Relaxed structures from a DFT study of interstitial Co inside the layer in free-standing monolayer 2H-MoSe2

They can include metastable forms and reference structures, such as a clean host or a free molecule. Learned potentials proposed many of the starting structures, and made any amorphous part.

A slab (CoMo36Se72, charge +2, net moment 3 μB), relaxed in HSE06:
109
Lattice="19.6876 0 0 -9.8438 17.05 0 0 0 19" pbc="T T F"
Se 3.304 1.892 7.85
Se 6.574 1.899 7.844
Se 9.831 1.899 7.844
Se 13.1 1.892 7.85
Se 8.202 4.741 7.845
Se 1.65 4.757 7.85
Se 14.754 4.757 7.85
Se -1.642 4.92 7.75
Se -3.299 7.624 7.848
Se 0.016 7.624 7.849
Se 3.291 7.585 7.844
Se 6.566 7.574 7.845
Se 9.838 7.574 7.845
Se 13.114 7.585 7.844
Se -4.918 10.421 7.84
Se -1.641 10.431 7.842
Se 1.636 10.421 7.841
Se 4.919 10.405 7.844
Se 11.485 10.405 7.844
Se -6.531 13.222 7.848
Se 3.248 13.222 7.849
Se 6.548 13.24 7.85
Se 9.857 13.24 7.85
Se -3.271 13.254 7.842
Se -0.011 13.254 7.842
Se -8.044 16.01 7.75
Se 4.762 16.01 7.75
Se -4.873 16.093 7.849
Se -1.641 16.097 7.841
Se 1.591 16.093 7.849
Se 0.013 1.901 7.896
Se 16.392 1.903 7.896
Se 4.929 4.74 7.851
Se 11.475 4.74 7.851
Se 8.202 10.409 7.851
Se 8.203 16.086 7.896
Mo 6.587 0.004 9.5
Mo 9.818 0.004 9.5
Co 18.048 0.947 9.499
Mo 4.935 2.836 9.5
Mo 8.202 2.85 9.5
Mo 11.469 2.836 9.5
Mo 1.687 2.868 9.5
Mo 14.718 2.868 9.5
Mo -1.642 3.232 9.5
Mo -3.275 5.729 9.5
Mo -0.008 5.728 9.5
Mo 3.283 5.697 9.5
Mo 6.567 5.686 9.5
Mo 9.838 5.686 9.5
Mo 13.121 5.697 9.5
Mo 1.657 8.543 9.5
Mo 4.929 8.52 9.5
Mo 8.202 8.518 9.5
Mo 11.476 8.52 9.5
Mo 14.748 8.543 9.5
Mo -1.642 8.551 9.5
Mo 3.272 11.342 9.5
Mo 13.132 11.342 9.5
Mo -3.28 11.367 9.5
Mo -0.003 11.367 9.5
Mo 6.55 11.356 9.5
Mo 9.854 11.356 9.5
Mo -8.161 14.19 9.5
Mo -4.9 14.194 9.5
Mo -1.641 14.205 9.5
Mo 1.617 14.194 9.5
Mo 4.878 14.191 9.5
Mo 8.202 14.153 9.5
Mo -9.506 16.853 9.5
Mo 6.224 16.854 9.5
Mo -6.527 17.02 9.5
Mo 3.244 17.021 9.5
Se 0.012 1.901 11.103
Se 16.392 1.902 11.103
Se 4.929 4.74 11.149
Se 11.475 4.74 11.149
Se 8.202 10.409 11.149
Se 8.203 16.086 11.103
Se 3.304 1.892 11.15
Se 6.574 1.899 11.156
Se 9.831 1.899 11.156
Se 13.1 1.892 11.15
Se 8.202 4.741 11.156
Se 1.65 4.757 11.15
Se 14.754 4.757 11.15
Se -1.642 4.92 11.25
Se -3.299 7.624 11.152
Se 0.016 7.624 11.152
Se 3.291 7.585 11.156
Se 6.566 7.574 11.156
Se 9.838 7.574 11.156
Se 13.114 7.585 11.156
Se -4.918 10.421 11.16
Se -1.641 10.431 11.158
Se 1.636 10.421 11.16
Se 4.919 10.405 11.156
Se 11.485 10.405 11.156
Se -6.531 13.222 11.152
Se 3.248 13.222 11.152
Se 6.548 13.241 11.15
Se 9.857 13.241 11.15
Se -3.271 13.254 11.158
Se -0.011 13.254 11.158
Se -8.044 16.01 11.25
Se 4.762 16.01 11.25
Se -4.873 16.093 11.152
Se -1.641 16.097 11.16
Se 1.591 16.093 11.152

A slab (CoMo36Se72, charge +2, net moment 1 μB), relaxed in HSE06:
109
Lattice="19.6876 0 0 -9.8438 17.05 0 0 0 19" pbc="T T F"
Se -1.634 4.914 7.749
Se -8.064 16.026 7.747
Se 4.773 16.013 7.746
Se 3.312 1.899 7.849
Se 6.58 1.901 7.843
Se 9.837 1.9 7.844
Se 13.109 1.894 7.85
Se 8.209 4.742 7.845
Se 1.658 4.762 7.849
Se -3.294 7.623 7.85
Se 0.021 7.624 7.85
Se 3.296 7.588 7.844
Se 6.572 7.575 7.845
Se 9.845 7.574 7.845
Se 13.12 7.586 7.844
Se -4.916 10.425 7.842
Se -1.639 10.433 7.844
Se 1.639 10.424 7.841
Se 4.923 10.406 7.844
Se 11.491 10.406 7.844
Se 3.254 13.224 7.848
Se 6.552 13.237 7.848
Se 9.859 13.237 7.848
Se -3.273 13.26 7.844
Se -0.008 13.258 7.843
Se -1.64 16.1 7.841
Se 1.598 16.096 7.849
Se 0.015 1.913 7.902
Se 16.409 1.897 7.89
Se 4.937 4.744 7.851
Se 11.483 4.741 7.851
Se 14.762 4.756 7.851
Se 8.207 10.407 7.851
Se -6.538 13.231 7.851
Se -4.881 16.101 7.851
Se 8.198 16.083 7.9
Mo 6.587 0.008 9.5
Mo 9.823 0.006 9.5
Co 18.024 0.964 9.496
Mo 4.943 2.84 9.5
Mo 11.477 2.837 9.5
Mo 1.698 2.874 9.501
Mo 8.209 2.851 9.5
Mo 14.727 2.867 9.5
Mo -1.621 3.235 9.503
Mo -3.271 5.725 9.501
Mo 0.004 5.727 9.501
Mo 3.291 5.701 9.501
Mo 6.574 5.687 9.501
Mo 9.845 5.686 9.5
Mo 13.129 5.698 9.501
Mo -4.934 8.545 9.501
Mo 1.661 8.546 9.501
Mo 4.934 8.521 9.501
Mo 8.208 8.517 9.501
Mo 11.482 8.521 9.501
Mo -1.637 8.551 9.501
Mo 3.276 11.344 9.5
Mo 13.133 11.347 9.501
Mo -3.278 11.371 9.501
Mo 0 11.37 9.5
Mo 6.555 11.354 9.5
Mo 9.859 11.354 9.501
Mo 8.207 14.147 9.5
Mo -8.175 14.2 9.5
Mo -4.904 14.202 9.5
Mo -1.64 14.209 9.5
Mo 1.623 14.197 9.5
Mo 4.889 14.189 9.499
Mo 6.236 16.841 9.497
Mo -9.52 16.866 9.5
Mo -6.538 17.035 9.5
Mo 3.254 17.026 9.499
Se 0.016 1.914 11.099
Se 13.109 1.893 11.149
Se 16.409 1.897 11.107
Se 4.937 4.744 11.15
Se 11.483 4.74 11.149
Se 8.207 10.408 11.15
Se 8.198 16.085 11.097
Se 3.312 1.899 11.152
Se 6.58 1.901 11.157
Se 9.837 1.899 11.156
Se 8.209 4.742 11.156
Se 1.659 4.762 11.153
Se 14.761 4.755 11.15
Se -3.294 7.623 11.152
Se 0.021 7.625 11.153
Se 3.296 7.588 11.157
Se 6.572 7.575 11.156
Se 9.845 7.574 11.156
Se 13.12 7.586 11.157
Se -4.916 10.425 11.159
Se -1.639 10.434 11.158
Se 1.639 10.424 11.16
Se 4.923 10.406 11.157
Se 11.491 10.406 11.158
Se -6.538 13.231 11.15
Se 3.255 13.225 11.151
Se 6.552 13.238 11.151
Se 9.858 13.237 11.152
Se -3.273 13.26 11.157
Se -0.008 13.258 11.157
Se -4.881 16.101 11.15
Se -1.64 16.1 11.159
Se 1.599 16.096 11.151
Se -1.634 4.915 11.254
Se -8.065 16.026 11.253
Se 4.775 16.014 11.251

A slab (CoMo36Se72, charge +1, net moment 2 μB), relaxed in HSE06:
109
Lattice="19.6876 0 0 -9.8438 17.05 0 0 0 19" pbc="T T F"
Se 4.691 15.969 7.731
Se 0.084 1.943 7.849
Se 16.298 1.914 7.774
Se -1.621 4.912 7.807
Se -8.041 16.031 7.807
Se 8.166 16 7.774
Se 3.33 1.897 7.905
Se 6.58 1.897 7.912
Se 9.82 1.896 7.9
Se 13.069 1.891 7.864
Se 4.94 4.746 7.916
Se 8.206 4.743 7.913
Se 11.475 4.746 7.905
Se 1.667 4.776 7.905
Se 14.752 4.78 7.877
Se -3.292 7.621 7.911
Se 0.017 7.626 7.911
Se 3.293 7.591 7.912
Se 6.57 7.577 7.913
Se 9.844 7.578 7.912
Se 13.118 7.592 7.908
Se -4.919 10.421 7.912
Se -1.648 10.427 7.914
Se 1.624 10.412 7.907
Se 4.912 10.398 7.9
Se 8.207 10.406 7.905
Se 11.493 10.406 7.908
Se -6.53 13.23 7.911
Se -0.031 13.243 7.904
Se 3.216 13.197 7.882
Se 6.532 13.214 7.864
Se 9.875 13.227 7.877
Se -3.279 13.251 7.914
Se -4.871 16.093 7.911
Se -1.655 16.092 7.907
Se 1.553 16.078 7.882
Co 18.006 0.923 9.081
Mo 6.225 16.855 9.392
Mo 11.469 2.834 9.541
Mo 1.705 2.878 9.545
Mo 14.717 2.868 9.485
Mo -1.592 3.159 9.506
Mo -3.27 5.711 9.54
Mo 6.548 11.357 9.541
Mo -8.173 14.204 9.54
Mo 1.606 14.188 9.545
Mo 4.857 14.176 9.503
Mo 8.202 14.153 9.485
Mo -9.545 16.933 9.506
Mo 3.221 17.01 9.503
Mo 6.582 0.003 9.569
Mo 9.812 -0.001 9.555
Mo 4.948 2.843 9.563
Mo 8.207 2.849 9.565
Mo 0.004 5.732 9.554
Mo 3.296 5.704 9.563
Mo 6.573 5.689 9.568
Mo 9.845 5.687 9.563
Mo 13.128 5.694 9.55
Mo -1.639 8.544 9.567
Mo 1.653 8.54 9.569
Mo 4.93 8.525 9.565
Mo 8.207 8.523 9.563
Mo 11.481 8.523 9.566
Mo 14.754 8.538 9.566
Mo 3.265 11.339 9.555
Mo 13.13 11.349 9.566
Mo -3.284 11.365 9.572
Mo -0.009 11.363 9.568
Mo 9.855 11.363 9.55
Mo -4.905 14.2 9.567
Mo -1.649 14.202 9.568
Mo -6.518 17.029 9.554
Se 16.433 1.853 11
Se 8.181 16.146 11
Se 0.04 1.918 11.119
Se 3.306 1.9 11.205
Se 6.578 1.9 11.222
Se 9.845 1.895 11.21
Se 13.129 1.879 11.158
Se 4.934 4.743 11.214
Se 8.211 4.741 11.22
Se 11.49 4.729 11.2
Se 14.77 4.719 11.178
Se 1.659 4.754 11.205
Se -3.292 7.593 11.207
Se 0.013 7.61 11.219
Se 3.294 7.588 11.222
Se 6.571 7.582 11.22
Se 9.843 7.577 11.219
Se 13.12 7.575 11.217
Se -4.924 10.418 11.226
Se -1.645 10.423 11.226
Se 1.636 10.422 11.223
Se 4.923 10.42 11.21
Se 8.2 10.427 11.2
Se 11.48 10.417 11.217
Se -6.554 13.244 11.207
Se 3.255 13.235 11.189
Se -3.28 13.255 11.226
Se -0.01 13.255 11.218
Se 6.551 13.272 11.157
Se 9.831 13.273 11.178
Se 4.801 16.033 11.205
Se -4.887 16.098 11.218
Se -1.641 16.097 11.223
Se 1.605 16.093 11.189
Se -1.632 4.854 11.269
Se -8.096 16.051 11.269

A slab (CoMo36Se72, charge +1), relaxed in HSE06:
109
Lattice="19.6876 0 0 -9.8438 17.05 0 0 0 19" pbc="T T F"
Se 0.053 1.923 7.802
Se 16.356 1.924 7.801
Se -1.639 4.92 7.759
Se -8.041 16.01 7.759
Se 4.762 16.01 7.758
Se 8.205 16.043 7.801
Se 3.321 1.893 7.863
Se 6.58 1.896 7.88
Se 9.829 1.896 7.88
Se 13.087 1.893 7.863
Se 4.935 4.743 7.883
Se 8.204 4.74 7.885
Se 11.474 4.743 7.884
Se 1.66 4.77 7.863
Se 14.749 4.771 7.863
Se -3.296 7.627 7.879
Se 0.017 7.627 7.879
Se 3.291 7.591 7.88
Se 6.567 7.576 7.885
Se 9.842 7.576 7.885
Se 13.117 7.591 7.88
Se -4.914 10.423 7.882
Se -1.64 10.432 7.884
Se 1.635 10.423 7.882
Se 4.916 10.405 7.88
Se 8.205 10.406 7.884
Se 11.493 10.405 7.88
Se -6.526 13.222 7.879
Se 3.247 13.222 7.878
Se 6.543 13.228 7.863
Se 9.866 13.229 7.863
Se -3.269 13.255 7.884
Se -0.01 13.255 7.884
Se -4.869 16.092 7.879
Se -1.64 16.095 7.882
Se 1.59 16.092 7.878
Co 18.047 0.947 9.107
Mo 6.585 0.003 9.537
Mo 9.824 0.003 9.537
Mo 4.938 2.837 9.528
Mo 8.204 2.848 9.538
Mo 11.471 2.837 9.527
Mo 1.691 2.87 9.495
Mo 14.717 2.87 9.495
Mo -1.639 3.187 9.463
Mo -3.279 5.721 9.514
Mo 0 5.721 9.514
Mo 3.286 5.699 9.528
Mo 6.568 5.686 9.537
Mo 9.84 5.686 9.537
Mo 13.123 5.699 9.528
Mo -4.934 8.542 9.537
Mo -1.639 8.545 9.534
Mo 1.655 8.542 9.537
Mo 4.928 8.522 9.538
Mo 8.204 8.52 9.537
Mo 11.481 8.522 9.538
Mo -6.553 11.347 9.537
Mo 3.274 11.347 9.536
Mo -3.278 11.368 9.542
Mo -0.001 11.368 9.541
Mo 6.552 11.357 9.528
Mo 9.857 11.357 9.528
Mo -8.168 14.191 9.513
Mo -4.903 14.198 9.534
Mo -1.64 14.206 9.542
Mo 1.624 14.198 9.534
Mo 4.889 14.191 9.513
Mo 8.204 14.152 9.494
Mo -9.543 16.878 9.461
Mo 6.263 16.878 9.46
Mo -6.529 17.03 9.513
Mo 3.25 17.03 9.513
Se -0.018 1.883 11.021
Se 16.427 1.883 11.02
Se 8.204 16.128 11.019
Se 3.287 1.895 11.163
Se 6.57 1.899 11.19
Se 9.839 1.899 11.19
Se 13.122 1.895 11.162
Se 1.645 4.74 11.163
Se 4.925 4.737 11.179
Se 8.204 4.74 11.192
Se 11.484 4.737 11.179
Se 14.764 4.74 11.163
Se -1.639 4.857 11.242
Se -3.292 7.603 11.18
Se 0.013 7.603 11.18
Se 3.289 7.581 11.19
Se 6.567 7.576 11.192
Se 9.841 7.576 11.192
Se 13.12 7.581 11.19
Se -4.918 10.421 11.197
Se -1.639 10.425 11.195
Se 1.639 10.421 11.196
Se 4.923 10.412 11.19
Se 8.204 10.418 11.179
Se 11.485 10.412 11.19
Se -6.545 13.238 11.18
Se 3.266 13.238 11.179
Se -3.275 13.258 11.195
Se -0.004 13.258 11.195
Se 6.561 13.258 11.162
Se 9.847 13.258 11.163
Se -8.097 16.043 11.242
Se 4.818 16.043 11.241
Se -4.892 16.1 11.18
Se -1.639 16.1 11.197
Se 1.613 16.101 11.18

A slab (CoMo36Se72, charge +1, net moment 4 μB), relaxed in HSE06:
109
Lattice="19.6876 0 0 -9.8438 17.05 0 0 0 19" pbc="T T F"
Se -1.646 4.936 7.74
Se -8.032 15.998 7.74
Se 6.573 1.897 7.844
Se 9.832 1.899 7.844
Se 8.202 4.74 7.845
Se -3.297 7.638 7.845
Se 0.016 7.629 7.848
Se 3.29 7.585 7.844
Se 6.566 7.574 7.845
Se 9.84 7.575 7.845
Se 13.117 7.588 7.844
Se -4.913 10.424 7.839
Se -1.638 10.436 7.84
Se 1.637 10.422 7.84
Se 4.921 10.407 7.844
Se 11.489 10.407 7.845
Se -6.518 13.217 7.845
Se 3.246 13.22 7.846
Se -3.265 13.255 7.84
Se -0.009 13.255 7.841
Se 4.754 16.005 7.753
Se -4.869 16.09 7.849
Se -1.64 16.097 7.84
Se 1.588 16.092 7.846
Se 0.006 1.898 7.908
Se 3.299 1.886 7.853
Se 13.104 1.893 7.853
Se 16.379 1.884 7.906
Se 4.925 4.737 7.853
Se 11.48 4.741 7.852
Se 1.643 4.755 7.852
Se 14.761 4.766 7.85
Se 8.205 10.412 7.852
Se 6.551 13.243 7.854
Se 9.868 13.242 7.851
Se 8.182 16.083 7.907
Mo 6.59 0.002 9.499
Mo 9.818 0.003 9.499
Co 18.062 0.956 9.503
Mo 4.934 2.832 9.5
Mo 8.202 2.848 9.499
Mo 11.469 2.838 9.499
Mo 1.689 2.87 9.501
Mo 14.724 2.875 9.5
Mo -1.662 3.268 9.501
Mo -0.012 5.739 9.5
Mo 3.279 5.698 9.499
Mo 6.566 5.685 9.499
Mo 9.839 5.686 9.499
Mo 13.123 5.701 9.499
Mo -3.275 5.755 9.499
Mo 1.657 8.547 9.499
Mo 4.928 8.52 9.499
Mo 8.203 8.519 9.499
Mo 11.479 8.521 9.499
Mo -4.935 8.551 9.499
Mo -1.641 8.56 9.499
Mo -6.547 11.342 9.499
Mo 3.272 11.342 9.499
Mo -3.274 11.37 9.499
Mo -0.001 11.37 9.499
Mo 6.553 11.354 9.499
Mo 9.859 11.356 9.499
Mo -8.138 14.178 9.5
Mo -4.891 14.19 9.499
Mo -1.638 14.205 9.499
Mo 1.616 14.194 9.499
Mo 4.868 14.185 9.499
Mo 8.212 14.154 9.5
Mo -9.485 16.819 9.501
Mo 6.222 16.852 9.501
Mo -6.52 17.01 9.5
Mo 3.235 17.014 9.499
Se 0.007 1.899 11.095
Se 3.301 1.886 11.148
Se 13.104 1.893 11.145
Se 16.378 1.885 11.095
Se 4.925 4.738 11.145
Se 11.48 4.741 11.146
Se 1.644 4.757 11.148
Se 14.761 4.767 11.148
Se 0.016 7.63 11.15
Se 8.205 10.412 11.146
Se 6.55 13.243 11.146
Se 9.868 13.241 11.149
Se 8.182 16.082 11.095
Se 6.574 1.897 11.154
Se 9.832 1.899 11.153
Se 8.203 4.74 11.152
Se -3.297 7.638 11.153
Se 3.29 7.585 11.154
Se 6.566 7.574 11.152
Se 9.84 7.575 11.152
Se 13.117 7.588 11.153
Se -4.913 10.424 11.159
Se -1.638 10.436 11.157
Se 1.637 10.422 11.158
Se 4.921 10.406 11.153
Se 11.49 10.407 11.154
Se -6.518 13.217 11.153
Se 3.246 13.22 11.152
Se -3.265 13.255 11.157
Se -0.01 13.255 11.157
Se 4.753 16.004 11.247
Se -4.868 16.09 11.15
Se -1.639 16.097 11.158
Se 1.588 16.092 11.152
Se -1.646 4.937 11.26
Se -8.032 15.997 11.26

A slab (CoMo36Se72, charge +1, net moment 2 μB), relaxed in HSE06:
109
Lattice="19.6876 0 0 -9.8438 17.05 0 0 0 19" pbc="T T F"
Se -8.103 16.033 7.731
Se 4.823 16.033 7.731
Se 3.265 1.897 7.823
Se 6.563 1.898 7.785
Se 9.844 1.898 7.785
Se 13.141 1.897 7.822
Se 1.626 4.739 7.843
Se 4.914 4.733 7.802
Se 8.203 4.735 7.783
Se 11.493 4.733 7.802
Se 14.781 4.739 7.843
Se -1.641 4.875 7.795
Se -3.291 7.612 7.812
Se 0.01 7.612 7.813
Se 3.282 7.575 7.792
Se 6.563 7.566 7.783
Se 9.843 7.566 7.782
Se 13.125 7.575 7.792
Se -4.917 10.421 7.779
Se -1.64 10.43 7.784
Se 1.636 10.421 7.779
Se 4.919 10.401 7.78
Se 8.203 10.404 7.788
Se 11.487 10.401 7.78
Se -6.54 13.231 7.783
Se 3.259 13.231 7.783
Se 6.555 13.234 7.797
Se 9.851 13.234 7.797
Se -3.275 13.261 7.776
Se -0.006 13.261 7.776
Se -4.902 16.102 7.794
Se -1.641 16.103 7.776
Se 1.621 16.102 7.794
Se 8.203 16.054 7.881
Se -0.048 1.89 7.998
Se 16.455 1.891 7.998
Mo 6.58 0.002 9.436
Mo 9.827 0.002 9.436
Mo 8.203 2.844 9.436
Mo 6.566 5.679 9.439
Mo 9.841 5.679 9.439
Mo 4.926 8.516 9.437
Mo 8.203 8.511 9.435
Mo 11.48 8.516 9.437
Mo -4.937 8.551 9.447
Mo 1.656 8.551 9.447
Mo 3.274 11.346 9.434
Mo 6.551 11.342 9.439
Mo 9.855 11.342 9.439
Mo 13.132 11.346 9.434
Mo -3.28 11.375 9.435
Mo -0.001 11.375 9.435
Mo -8.162 14.179 9.447
Mo -4.906 14.196 9.435
Mo -1.64 14.21 9.43
Mo 1.625 14.196 9.435
Mo 4.881 14.179 9.447
Mo 4.931 2.832 9.451
Mo 11.476 2.832 9.451
Mo 1.688 2.868 9.515
Mo 14.719 2.868 9.515
Mo 3.283 5.699 9.461
Mo 13.124 5.699 9.46
Mo -3.277 5.753 9.498
Mo -0.004 5.753 9.498
Mo -1.64 8.563 9.457
Mo 8.203 14.133 9.455
Mo -9.592 16.847 9.492
Mo 6.311 16.848 9.493
Mo -6.543 17.025 9.46
Mo 3.262 17.025 9.46
Mo -1.641 3.229 9.606
Co 18.047 0.994 9.909
Se 3.326 1.882 11.124
Se 6.578 1.892 11.094
Se 9.828 1.892 11.094
Se 13.081 1.882 11.124
Se 4.936 4.737 11.097
Se 8.203 4.734 11.09
Se 11.471 4.737 11.096
Se 1.666 4.783 11.137
Se 14.741 4.783 11.137
Se 3.295 7.595 11.102
Se 6.567 7.57 11.089
Se 9.84 7.57 11.089
Se 13.112 7.595 11.102
Se -3.303 7.663 11.12
Se 0.022 7.663 11.12
Se -4.919 10.435 11.096
Se 1.638 10.435 11.096
Se 4.916 10.401 11.091
Se 8.203 10.398 11.086
Se 11.491 10.401 11.09
Se -1.64 10.453 11.098
Se -6.529 13.221 11.09
Se 3.248 13.221 11.09
Se 6.541 13.217 11.096
Se 9.865 13.217 11.096
Se -3.271 13.262 11.089
Se -0.01 13.262 11.089
Se 8.204 16.007 11.147
Se -4.879 16.089 11.091
Se -1.64 16.098 11.09
Se 1.598 16.089 11.091
Se 0.069 1.974 11.224
Se 16.338 1.974 11.224
Se -8.061 15.997 11.194
Se 4.78 15.997 11.194
Se -1.641 5 11.269

A slab (CoMo36Se72, net moment 1 μB), relaxed in HSE06:
109
Lattice="19.6876 0 0 -9.8438 17.05 0 0 0 19" pbc="T T F"
Se 0.201 2.01 7.707
Se 16.207 2.01 7.706
Se 8.204 15.871 7.708
Se -1.64 4.957 7.791
Se -8.011 15.992 7.792
Se 4.731 15.992 7.792
Se 3.367 1.894 7.914
Se 13.041 1.894 7.914
Se 1.684 4.809 7.914
Se 14.724 4.809 7.914
Se -3.297 7.648 7.95
Se 0.018 7.648 7.95
Se 3.23 13.211 7.95
Se 6.522 13.187 7.914
Se 9.887 13.187 7.914
Se 1.572 16.081 7.95
Se 6.591 1.894 7.974
Se 9.817 1.894 7.974
Se 4.946 4.749 7.975
Se 8.204 4.74 7.991
Se 11.463 4.749 7.975
Se 3.296 7.601 7.973
Se 6.568 7.575 7.991
Se 9.841 7.575 7.992
Se 13.112 7.601 7.974
Se -4.912 10.424 7.977
Se -1.64 10.44 7.975
Se 1.633 10.424 7.976
Se 4.909 10.395 7.973
Se 8.204 10.392 7.975
Se 11.499 10.395 7.974
Se -6.508 13.21 7.95
Se -3.262 13.25 7.975
Se -0.017 13.25 7.975
Se -4.851 16.081 7.95
Se -1.639 16.092 7.977
Co 18.048 0.947 8.477
Mo -1.64 3.104 9.379
Mo -9.616 16.918 9.38
Mo 6.336 16.918 9.379
Mo 1.708 2.879 9.512
Mo 14.701 2.879 9.512
Mo 8.204 14.131 9.513
Mo 6.582 -0.001 9.626
Mo 9.827 -0.001 9.626
Mo 4.945 2.837 9.609
Mo 8.204 2.844 9.639
Mo 11.464 2.837 9.609
Mo -3.275 5.727 9.554
Mo -0.004 5.727 9.554
Mo 3.29 5.704 9.609
Mo 6.568 5.685 9.64
Mo 9.841 5.685 9.641
Mo 13.119 5.704 9.609
Mo -4.93 8.54 9.626
Mo -1.64 8.547 9.614
Mo 1.651 8.54 9.626
Mo 4.925 8.523 9.639
Mo 8.204 8.52 9.641
Mo 11.483 8.523 9.639
Mo 6.549 11.349 9.609
Mo 9.859 11.349 9.609
Mo -6.552 11.35 9.626
Mo -3.277 11.368 9.636
Mo -0.002 11.368 9.636
Mo 3.273 11.35 9.626
Mo -8.161 14.19 9.555
Mo -4.901 14.196 9.615
Mo -1.639 14.204 9.636
Mo 1.622 14.196 9.614
Mo 4.883 14.19 9.554
Mo -6.526 17.023 9.555
Mo 3.247 17.023 9.554
Se -0.038 1.871 10.967
Se 16.446 1.871 10.966
Se 8.204 16.147 10.968
Se 3.26 1.887 11.208
Se 13.149 1.887 11.208
Se 1.625 4.719 11.208
Se 14.784 4.719 11.208
Se -1.64 4.768 11.215
Se 6.569 13.283 11.208
Se 9.839 13.283 11.208
Se -8.174 16.086 11.216
Se 4.895 16.086 11.215
Se 6.56 1.893 11.282
Se 9.848 1.893 11.282
Se 4.912 4.729 11.269
Se 8.204 4.736 11.294
Se 11.496 4.729 11.269
Se -3.281 7.576 11.252
Se 0.002 7.576 11.252
Se 3.28 7.575 11.282
Se 6.564 7.577 11.294
Se 9.845 7.577 11.294
Se 13.129 7.575 11.282
Se -4.919 10.42 11.288
Se -1.639 10.418 11.286
Se 1.64 10.42 11.287
Se 4.923 10.422 11.282
Se 8.204 10.431 11.269
Se 11.485 10.422 11.282
Se -6.563 13.26 11.252
Se -3.281 13.261 11.286
Se 0.002 13.261 11.286
Se 3.284 13.261 11.252
Se -4.921 16.104 11.252
Se -1.639 16.1 11.287
Se 1.643 16.104 11.252

A slab (CoMo36Se72, net moment 3 μB), relaxed in HSE06:
109
Lattice="19.6876 0 0 -9.8438 17.05 0 0 0 19" pbc="T T F"
Se 4.69 15.968 7.725
Se 16.337 1.934 7.819
Se -1.62 4.929 7.8
Se -8.026 16.022 7.8
Se 8.203 16.021 7.82
Se 0.081 1.941 7.877
Se 3.329 1.887 7.904
Se 6.582 1.895 7.904
Se 9.826 1.893 7.894
Se 13.082 1.881 7.87
Se 4.936 4.743 7.909
Se 8.208 4.741 7.906
Se 11.481 4.74 7.903
Se 1.659 4.78 7.904
Se 14.76 4.771 7.883
Se -3.292 7.625 7.907
Se 0.016 7.64 7.901
Se 3.292 7.593 7.904
Se 6.57 7.578 7.907
Se 9.845 7.578 7.907
Se 13.119 7.588 7.904
Se -4.919 10.42 7.904
Se -1.649 10.43 7.903
Se 1.624 10.417 7.897
Se 4.913 10.403 7.894
Se 8.206 10.413 7.904
Se 11.491 10.408 7.904
Se -6.526 13.227 7.906
Se -3.275 13.247 7.903
Se -0.032 13.242 7.894
Se 3.213 13.199 7.877
Se 6.53 13.229 7.87
Se 9.871 13.237 7.883
Se -4.859 16.084 7.901
Se -1.651 16.088 7.897
Se 1.553 16.073 7.877
Co 18 0.919 9.185
Mo 6.185 16.831 9.43
Mo 11.472 2.828 9.538
Mo 1.702 2.876 9.54
Mo 14.72 2.862 9.496
Mo -1.572 3.195 9.516
Mo -3.266 5.724 9.541
Mo 13.13 5.694 9.548
Mo -0.005 5.762 9.55
Mo 3.262 11.34 9.547
Mo 6.545 11.362 9.539
Mo 9.856 11.364 9.548
Mo -8.16 14.2 9.54
Mo 1.599 14.183 9.539
Mo 4.84 14.176 9.506
Mo 8.199 14.156 9.497
Mo -9.503 16.932 9.516
Mo -6.497 17.005 9.549
Mo -0.032 17.045 9.547
Mo 3.213 16.994 9.506
Mo 4.951 2.841 9.554
Mo 8.21 2.846 9.556
Mo 3.296 5.707 9.554
Mo 6.572 5.688 9.558
Mo 9.846 5.686 9.556
Mo 1.652 8.548 9.559
Mo 4.93 8.528 9.556
Mo 8.207 8.524 9.556
Mo 11.482 8.523 9.56
Mo 14.754 8.541 9.56
Mo -1.638 8.554 9.56
Mo 13.134 11.347 9.56
Mo -3.282 11.365 9.563
Mo -0.011 11.365 9.558
Mo -4.894 14.195 9.559
Mo -1.647 14.198 9.558
Mo -3.255 17.047 9.559
Se 16.443 1.868 11.019
Se 8.2 16.146 11.019
Se 0.051 1.923 11.117
Se 3.312 1.89 11.192
Se 6.58 1.897 11.21
Se 9.845 1.891 11.202
Se 13.127 1.869 11.159
Se 4.931 4.74 11.203
Se 8.211 4.739 11.209
Se 11.491 4.726 11.193
Se 14.774 4.721 11.177
Se 1.653 4.764 11.193
Se -3.291 7.605 11.202
Se 0.015 7.628 11.214
Se 3.293 7.59 11.21
Se 6.57 7.581 11.209
Se 9.843 7.576 11.211
Se 13.121 7.575 11.21
Se -4.922 10.419 11.219
Se -1.645 10.429 11.219
Se 1.634 10.425 11.215
Se 4.92 10.421 11.203
Se 8.199 10.429 11.193
Se 11.481 10.416 11.21
Se -6.543 13.238 11.202
Se 3.243 13.228 11.186
Se -3.274 13.252 11.219
Se -0.015 13.252 11.211
Se 6.542 13.274 11.16
Se 9.836 13.274 11.177
Se 4.773 16.016 11.234
Se -4.87 16.089 11.214
Se -1.639 16.093 11.215
Se 1.594 16.085 11.186
Se -1.628 4.889 11.275
Se -8.064 16.036 11.275
